Relaxed structures: amorphous Nb43Ta30Ti27 oxide

A learned potential made each cell by melting and quenching, and DFT then relaxed it at 0 K.

A cell of the glass, with its volume free (Nb13O71Ta9Ti8), relaxed in r2SCAN+rVV10:
101
Lattice="11.0643 0 0 0 11.0643 0 0 0 11.0643" pbc="T T T"
O 9.58 10.587 0.124
Ti 5.995 0.901 0.158
O 7.064 2.559 0.175
Ta 7.705 6.808 0.174
O 9.27 8.18 0.183
O 0.574 6.68 0.529
O 9.606 3.254 0.632
Nb 10.829 4.842 0.622
O 3.229 6.079 0.618
O 6.997 10.573 0.552
Ti 9.938 1.325 0.705
O 9.246 5.785 0.842
Nb 4.855 5.179 1.074
O 2.574 8.799 1.059
O 6.887 5.093 1.346
Ti 8.313 9.509 1.309
O 2.503 0.111 1.388
Nb 3.343 1.976 1.604
O 5.091 1.321 1.724
O 7.34 7.985 1.66
Ta 7.914 3.498 1.872
O 8.455 1.531 2.043
O 3.995 3.794 2.003
O 0.805 4.296 2.079
O 10.855 1.014 2.158
Nb 2.389 9.531 2.807
O 5.076 6.262 2.854
O 8.949 10.052 2.919
O 2.13 2.131 3.019
O 9.157 4.249 3.05
O 4.318 9.556 3.113
O 6.676 3.077 3.248
Ti 9.459 0.631 3.447
O 2.405 7.736 3.457
O 0.647 9.546 3.516
Nb 1.401 3.708 3.884
O 6.469 11.02 3.946
O 7.621 5.828 4.142
O 2.356 5.229 4.281
Nb 5.941 6.503 4.417
O 4.444 1.623 4.543
Ti 6.331 1.736 4.457
Nb 5.405 9.657 4.606
O 2.519 10.64 4.635
O 10.871 3.714 4.715
O 6.676 8.313 4.668
O 10.709 0.494 4.822
O 8.349 1.479 4.808
Nb 9.28 5.064 4.829
O 10.636 6.378 4.845
Ta 2.6 6.948 5.182
O 4.304 7.74 5.284
Ta 0.591 10.084 5.41
O 2.142 2.65 5.526
O 5.222 5.244 5.638
Nb 3.088 1.121 5.737
O 1.386 8.12 6.011
O 8.586 3.846 6.085
O 10.14 9.107 6.065
O 4.896 10.574 6.203
O 6.374 1.969 6.308
O 8.712 6.481 6.437
Ta 8.498 2.035 6.742
Nb 10.293 7.273 6.657
O 1.46 0.109 6.815
O 2.782 5.698 6.799
O 10.301 1.775 7.194
O 0.169 5.537 7.276
Ti 4.606 5.228 7.366
O 7.719 0.31 7.496
O 3.942 1.451 7.482
Ta 5.868 0.44 7.728
O 5.875 4.103 7.982
O 5.118 6.847 8.089
O 1.513 2.764 8.323
Ta 1.524 4.881 8.326
Nb 0.418 0.994 8.502
O 8.145 2.742 8.524
O 3.436 4.13 8.587
O 10.226 7.794 8.562
O 5.695 9.833 8.605
O 10.374 10.527 8.593
Ti 3.184 2.311 9.049
O 1.999 6.515 9.175
O 5.717 1.58 9.313
O 2.201 0.472 9.381
Ta 5.455 8.078 9.423
Nb 6.853 3.675 9.52
O 7.362 8.024 9.71
O 7.671 5.272 9.878
O 3.647 8.605 9.948
Ta 10.304 9.134 9.88
O 0.508 4.537 9.988
O 10.909 1.573 10.156
O 1.036 9.124 10.265
O 5.169 4.204 10.614
Ti 2.859 10.306 10.725
O 4.46 10.979 10.733
O 2.989 2.467 10.894
Nb 2.129 7.316 10.883
O 5.632 6.891 11.003

A cell of the glass, with its volume free (Nb13O71Ta9Ti8), relaxed in r2SCAN+rVV10:
101
Lattice="11.2973 0 0 0 11.2973 0 0 0 11.2973" pbc="T T T"
O 3.87 5.198 0.082
Ti 8.118 5.587 0.179
Ti 0.147 2.348 0.359
O 1.224 5.95 0.356
O 10.865 7.618 0.537
O 1.161 0.869 0.906
O 9.789 1.716 0.865
Nb 2.541 4.475 1.062
Ti 8.083 2.113 1.204
O 8.394 6.954 1.244
Nb 1.12 10.353 1.167
Ta 9.312 8.685 1.289
O 8.673 4.114 1.368
O 10.549 10.151 1.407
O 7.374 0.437 1.586
O 4.185 7.403 1.583
O 3.084 10.25 1.564
O 0.337 3.558 1.761
O 3.501 3.173 2.02
Ta 0.581 6.683 2.077
O 1.512 8.397 2.205
O 2.104 5.56 2.613
Nb 3.67 8.819 2.572
O 10.401 5.595 2.652
O 8.09 9.346 2.679
Nb 9.955 3.611 2.895
O 10.409 7.955 3.023
Nb 6.874 10.695 3.035
O 8.204 2.495 3.112
O 5.282 9.677 3.145
O 5.515 1.438 3.227
Ti 3.767 2.096 3.431
O 10.732 1.932 3.547
O 0.789 10.467 3.481
O 2.324 1.102 3.585
O 8.031 6.679 4.304
O 0.737 6.826 4.341
O 2.825 8.39 4.271
Nb 0.649 8.817 4.401
Nb 6.75 2.346 4.534
O 6.327 4.142 4.481
O 4.708 6.216 4.545
Ta 9.939 6.481 4.532
O 7.4 0.132 4.635
Ta 0.637 0.958 4.597
O 9.754 4.461 4.56
O 3.572 3.111 4.93
Ta 6.525 6.013 5.236
Ti 3.067 6.671 5.186
O 10.113 8.613 5.281
O 0.859 2.6 5.606
O 10.696 11.237 5.601
O 5.697 1.538 5.85
O 8.11 2.511 5.94
O 2.044 0.334 6.149
O 2.194 5.244 6.061
O 1.157 9.093 6.172
Ta 2.36 3.45 6.345
O 10.183 6.313 6.38
O 6.208 7.45 6.398
O 5.425 9.986 6.368
Ti 6.565 0.016 6.578
O 7.363 5.119 6.683
O 3.637 7.356 6.652
Nb 9.972 9.86 6.834
O 8.359 10.653 6.986
Nb 8.03 3.501 7.505
Nb 1.88 10.467 7.531
Ta 5.021 8.449 7.582
O 3.49 2.863 7.786
O 9.427 8.304 7.943
O 9.685 4.511 8.003
O 3.367 9.424 8.032
O 1.152 3.401 8.118
O 0.027 10.396 8.11
O 6.287 0.771 8.214
Ta 9.942 6.558 8.318
O 9.15 2.076 8.392
O 6.608 3.317 8.63
O 6.418 9.28 8.701
O 2.455 0.481 8.882
Nb 10.682 2.987 8.918
O 0.338 6.882 8.998
O 5.039 7.116 9.041
Nb 2.456 2.261 9.31
O 0.43 1.635 9.797
Nb 5.93 1.754 9.777
O 8.864 6.157 9.849
O 4.175 2.211 10.21
Ti 6.749 9.727 10.387
O 10.449 3.741 10.541
O 2.91 7.484 10.455
Ti 1.155 7.566 10.539
O 6.04 0.089 10.666
O 1.169 9.456 10.838
Ta 4.786 6.926 10.896
O 1.868 3.275 10.958
O 7.09 2.558 11.06
O 8.447 9.38 11.065
O 6.364 5.794 11.206
O 5.692 8.594 11.267

A cell of the glass, with its volume free (Nb13O71Ta9Ti8), relaxed in r2SCAN+rVV10:
101
Lattice="11.211 0 0 0 11.211 0 0 0 11.211" pbc="T T T"
O 3.518 3.772 0.012
O 2.418 10.452 0.119
Ti 6.667 5.701 0.357
Nb 7.495 1.517 0.45
O 5.763 2.854 0.694
Nb 8.946 8.007 0.748
O 7.164 9.151 0.689
O 10.315 6.802 0.82
Ta 0.425 10.201 0.917
Ti 3.882 0.106 1.054
Ti 0.953 7.008 1.154
O 2.946 7.122 1.161
O 6.072 0.336 1.315
O 0.89 3.444 1.318
O 7.722 6.712 1.427
O 9.851 9.586 1.412
O 5.374 5.152 1.714
O 3.512 1.713 1.818
O 8.242 2.294 1.973
Ta 6.014 9.698 2.135
Ta 4.572 3.22 2.2
O 5.347 7.862 2.344
O 0.843 8.553 2.277
O 1.229 11.172 2.337
Nb 4.091 6.503 2.393
O 4.19 10.268 2.466
O 0.895 5.945 2.568
O 3.152 4.451 2.662
Ta 1.127 4.081 3.285
O 10.122 1.287 3.488
O 10.441 3.98 3.548
Ti 9.027 2.871 3.603
O 7.106 9.708 3.59
O 5.41 2.664 3.74
O 9.257 7.961 3.71
O 1.469 2.297 3.827
Ti 11.041 8.343 3.861
Nb 0.527 0.613 3.98
O 3.461 6.705 4.145
O 7.589 3.962 4.205
O 11.004 9.984 4.373
O 1.739 4.81 4.934
Ti 7.968 8.538 4.941
O 2.186 11.027 5.172
O 0.742 7.447 5.255
O 6.289 7.817 5.368
O 8.744 2.289 5.496
Ta 6.487 3.063 5.451
Ta 2.301 6.554 5.643
O 0.011 0.985 5.937
O 4.965 4.109 5.897
O 8.197 9.992 6.092
O 6.363 1.272 6.155
O 8.745 7.348 6.261
O 3.391 7.972 6.42
O 0.137 3.537 6.711
O 5.489 10.058 6.727
Nb 1.683 0.237 6.822
O 2.397 2.077 6.774
Nb 5.207 8.158 6.876
Ta 9.941 2.107 7.001
Nb 7.071 11.032 7.166
O 2.457 5.479 7.272
O 6.861 3.649 7.36
O 0.758 9.835 7.372
Ta 1.795 3.676 7.473
O 5.236 6.344 7.574
Ti 5.208 4.598 7.698
O 8.606 0.935 7.906
O 9.368 3.508 8.141
Nb 8.665 7.208 8.091
O 7.013 8.209 8.114
O 3.029 11.083 8.213
O 10.616 7.313 8.397
O 11.06 1.231 8.451
O 3.875 3.389 8.477
O 8.103 5.593 8.555
O 4.761 8.756 8.855
Nb 0.226 8.885 8.917
O 6.775 10.541 9.037
O 2.198 8.7 9.212
O 10.024 10.038 9.183
O 1.238 3.396 9.276
Ta 7.86 3.675 9.274
O 5.879 4.426 9.563
Nb 3.435 9.959 9.638
Ti 9.828 0.683 9.731
O 6.621 2.069 9.744
Nb 6.431 8.892 10.006
Nb 4.778 2.728 10.069
O 8.492 8.051 10.106
O 8.957 2.34 10.339
O 4.146 1.003 10.387
O 6.019 7.037 10.566
O 7.994 4.601 10.949
O 1.33 5.805 10.866
O 0.465 8.679 10.912
Nb 1.661 4.047 10.994
O 8.408 0.075 11.1
O 11.087 0.434 11.08
O 4.888 9.742 11.074

A cell of the glass, with its volume free (Nb13O71Ta9Ti8), relaxed in r2SCAN+rVV10:
101
Lattice="11.1534 0 0 0 11.1534 0 0 0 11.1534" pbc="T T T"
O 4.14 9.038 0.072
O 7.824 3.097 0.235
O 4.393 6.07 0.232
Ti 8.951 7.969 0.482
Ta 0.849 9.093 0.494
Ta 0.939 4.682 0.6
O 10.703 5.897 0.673
O 0.127 11.097 0.72
O 4.112 3.543 0.782
O 6.701 7.443 0.872
O 2.31 5.317 1.679
O 10.376 9.024 1.711
Ti 6.972 3 1.817
O 6.022 9.518 1.785
O 0.083 3.541 1.863
O 5.932 1.442 1.993
Ta 4.272 5.157 2.008
O 8.199 11.107 1.975
O 6.103 4.573 2.115
O 1.846 9.412 2.204
Nb 9.951 10.844 2.297
O 8.566 7.462 2.409
Nb 6.499 7.712 2.731
O 4.782 6.913 2.778
O 8.372 2.753 2.861
Nb 6.273 11.042 2.929
O 10.787 1.237 2.981
O 9.638 4.952 3.343
Nb 10.245 3.015 3.378
O 4.529 10.645 3.603
O 3.854 4.284 3.734
Nb 2.803 9.845 3.808
Nb 8.908 6.464 4.002
O 7.054 9.15 4.005
O 9.756 10.279 4.094
O 7.076 6.399 4.192
O 7.237 0.367 4.509
O 5.921 2.716 4.667
O 2.049 11.12 4.766
O 0.092 3.608 4.907
O 9.466 7.937 5.114
O 2.918 8.477 5.061
O 9.26 2.288 5.17
Ta 4.277 3.499 5.39
Nb 8.419 9.954 5.361
Ti 7.342 2.028 5.634
O 3.458 1.861 6.01
O 9.494 5.63 5.97
O 7.862 3.827 6.338
Nb 10.007 3.743 6.375
O 2.76 4.411 6.358
O 8.265 0.36 6.589
O 0.485 1.123 6.551
O 5.259 4.603 6.557
O 7.795 8.679 6.716
O 10.045 9.894 6.659
O 4.838 7.946 6.772
Ti 9.096 7.233 6.912
Nb 2.311 0.657 6.954
O 6.176 1.768 7.05
O 1.581 6.871 6.991
Ta 2.922 8.172 7.046
O 2.087 9.946 7.04
Nb 10.104 0.435 7.413
O 0.316 4.296 7.473
Ti 6.811 4.772 7.474
O 7.416 6.523 7.649
O 9.57 2.435 7.803
Ti 6.255 8.288 7.791
Nb 1.99 5.096 7.877
O 6.25 10.093 8
O 10.238 7.143 8.223
O 3.957 0.217 8.263
O 3.398 6.524 8.533
Ta 6.163 0.754 8.648
O 1.768 1.415 8.707
O 7.101 3.818 8.919
O 3.314 8.905 8.862
O 3.142 3.986 9.026
O 10.69 0.067 9.103
O 7.855 1.145 9.295
O 9.608 4.572 9.436
O 5.711 7.904 9.579
O 5.146 2.079 9.673
Nb 8.697 2.963 9.731
O 1.011 5.396 9.832
Ti 10.349 6.234 9.864
Ta 3.637 10.517 9.971
Ta 3.704 7.353 10.251
O 1.656 10.185 10.276
O 5.561 10.783 10.342
Nb 0.72 1.1 10.359
Ta 3.547 2.751 10.38
O 10.311 2.127 10.517
O 8.642 6.672 10.514
O 10.644 8.188 10.614
O 1.54 2.917 10.918
O 8.022 9.359 10.858
O 2.988 0.921 10.967
Ti 6.253 9.054 11.046
O 2.02 7.634 11.117

A cell of the glass, with its volume free (Nb13O71Ta9Ti8), relaxed in r2SCAN+rVV10:
101
Lattice="11.1761 0 0 0 11.1761 0 0 0 11.1761" pbc="T T T"
O 7.9 7.232 0.106
O 4.764 8.977 0.303
Ta 1.254 7.927 0.514
Ta 5.817 0.974 0.772
O 9.154 2.321 0.827
O 9.309 4.944 0.839
O 10.539 0.01 0.912
O 0.714 6.232 0.978
O 5.06 2.763 1.085
Nb 3.457 10.145 1.323
O 7.271 9.167 1.533
Nb 5.234 4.716 1.567
O 2.621 8.483 1.776
O 6.1 6.365 1.878
O 7.208 1.16 1.986
Nb 10.806 5.101 2.136
O 0.007 8.734 2.105
O 4.9 10.976 2.148
O 1.929 11.003 2.273
O 6.964 3.947 2.363
Nb 8.273 2.712 2.493
O 0.93 3.788 2.461
O 9.205 6.83 2.51
Nb 7.448 7.617 2.48
Ta 0.106 10.722 2.556
O 3.914 4.768 2.922
O 9.769 3.731 3.202
O 10.73 1.253 3.267
O 0.096 6.158 3.618
Ti 10.265 7.965 3.736
O 6.144 7.98 3.899
Ti 0.366 2.744 3.973
O 8.504 8.628 4.012
O 2.423 2.433 4.201
O 8.01 2.012 4.315
O 10.734 9.896 4.291
Ta 3.498 4.023 4.615
O 5.204 3.254 4.806
O 2.159 5.363 5.18
O 0.01 3.965 5.252
O 9.443 6.434 5.296
O 0.301 7.821 5.254
Ta 6.923 8.891 5.379
O 1.927 10.436 5.503
O 3.102 7.956 5.644
O 0.626 1.586 5.706
Ta 0.1 5.787 5.725
Ti 2.496 1.231 5.826
O 7.694 10.641 5.77
Nb 7.888 1.317 5.987
O 4.463 5.236 6.045
O 3.972 0.265 6.197
O 5.293 9.266 6.219
O 7.367 4.737 6.296
Ta 0.343 9.492 6.267
O 3.161 2.942 6.508
Ti 5.838 3.863 6.486
O 7.51 7.658 6.567
Ta 3.443 9.608 6.672
O 6.438 2.063 6.784
O 9.342 2.143 6.824
Ti 8.477 6.065 6.842
Nb 3.041 6.412 6.768
O 10.519 10.899 7.01
O 1.206 6.413 7.199
O 10.142 5.26 7.305
Ti 10.931 1.479 7.382
O 10.285 8.324 7.546
O 1.655 9.221 7.587
O 1.931 1.028 7.906
O 0.574 3.261 8.01
O 3.813 7.699 7.993
Ti 2.429 3.287 8.155
O 5.514 4.078 8.335
O 2.917 4.938 8.313
O 3.804 10.203 8.646
O 8.301 6.57 8.765
Ti 10.618 4.433 9.099
O 10.146 1.239 9.218
Nb 9.768 7.935 9.228
O 8.92 3.998 9.36
O 3.476 2.4 9.512
O 5.781 8.096 9.509
O 8.457 9.241 9.632
Nb 2.691 0.485 9.661
Nb 3.881 8.516 9.757
O 10.424 6.09 9.867
Nb 5.129 3.483 10.023
O 6.178 1.997 10.204
O 11.116 8.557 10.434
Nb 8.292 5.441 10.549
O 2.629 7.298 10.467
O 1.289 1.023 10.631
O 0.103 3.416 10.615
Ta 6.927 8.957 10.747
O 2.411 9.803 10.713
O 6.604 10.807 10.807
Nb 10.573 1.682 10.906
O 6.668 4.599 10.891
O 3.97 0.485 11.155
O 4.249 4.893 11.165

A cell of the glass, with its volume free (Nb13O71Ta9Ti8), relaxed in r2SCAN+rVV10:
101
Lattice="11.1421 0 0 0 11.1421 0 0 0 11.1421" pbc="T T T"
O 3.872 6.37 0.03
O 1.431 4.749 0.08
O 9.678 3.241 0.462
Ti 1.409 8.166 0.655
O 3.278 0.653 1.005
Ta 6.963 9.854 1.116
Ta 0.035 3.939 1.211
O 1.136 2.319 1.294
O 3.941 4.207 1.251
O 10.206 5.783 1.328
O 8.669 8.598 1.298
O 0.432 9.629 1.292
Nb 1.381 0.468 1.497
Nb 8.59 6.611 1.496
O 5.634 11.03 1.771
O 8.383 11.013 1.755
O 7.34 5.234 1.949
O 1.963 6.939 1.871
Ta 3.487 5.83 2.203
Nb 9.884 10.085 2.378
O 10.901 0.511 2.578
O 6.503 8.747 2.709
O 4.862 6.817 2.911
O 10.951 3.698 3.036
O 2.416 10.754 3.093
Ti 4.577 0.095 3.21
O 10.386 8.404 3.323
O 3.739 1.805 3.484
O 8.437 6.804 3.56
O 3.091 4.795 3.68
Nb 7.039 5.026 3.839
O 5.591 3.838 3.967
O 4.273 9.487 4.05
O 9.136 10.257 4.205
Nb 5.699 8.079 4.308
O 0.646 5.638 4.439
O 2.07 7.881 4.352
O 5.839 0.458 4.467
O 8.349 4.034 4.634
Nb 3.897 3.15 4.68
Nb 9.12 8.274 4.742
Ta 2.272 9.713 4.744
Nb 0.376 3.74 4.867
O 0.574 10.638 4.908
O 6.285 6.287 4.955
O 10.484 2.032 5.129
O 7.255 8.629 5.216
O 2.058 3.159 5.437
Nb 10.154 0.181 5.715
Nb 1.133 6.848 5.717
O 8.323 1.119 5.781
O 10.258 7.308 5.934
Ti 6.383 1.257 6.051
O 4.721 2.224 6.071
Ti 8.934 2.963 6.131
O 4.621 7.773 6.143
O 10.425 4.294 6.211
O 3.215 10.377 6.249
O 2.59 5.922 6.376
O 1.347 8.777 6.505
O 9.549 9.519 6.494
O 7.071 2.983 6.775
O 5.025 4.841 7.126
O 10.953 0.387 7.401
Ta 4.166 6.486 7.386
O 6.373 0.184 7.503
O 9.516 2.642 7.799
O 0.552 6.696 7.798
Nb 10.463 8.438 7.872
Ta 2.657 9.541 7.91
Ti 6.403 4.045 8.2
O 7.494 5.429 8.18
O 7.1 8.75 8.536
O 2.451 0.155 8.618
O 9.271 7.299 8.626
O 3.005 7.664 8.556
O 0.926 9.305 8.83
O 4.435 9.528 8.833
O 2.606 5.172 8.975
O 5.383 6.882 8.954
Ti 7.452 7.02 9.131
O 9.786 9.815 9.103
Ta 6.217 10.316 9.085
Ti 11.079 11.046 9.201
O 10.544 4.498 9.426
Ta 0.812 5.704 9.426
O 7.501 3.001 9.508
Nb 9.303 2.895 9.641
O 5.188 4.128 9.689
O 4.998 0.643 9.887
O 10.011 1.201 9.955
O 2.885 2.666 10.097
Ti 4.313 7.929 10.216
Nb 3.237 0.882 10.256
Ta 3.603 4.422 10.529
O 0.514 7.208 10.511
O 7.353 10.711 10.534
O 1.215 0.232 10.748
O 7.803 6.639 10.869
O 5.73 8.811 11.001
O 2.858 8.876 11.061
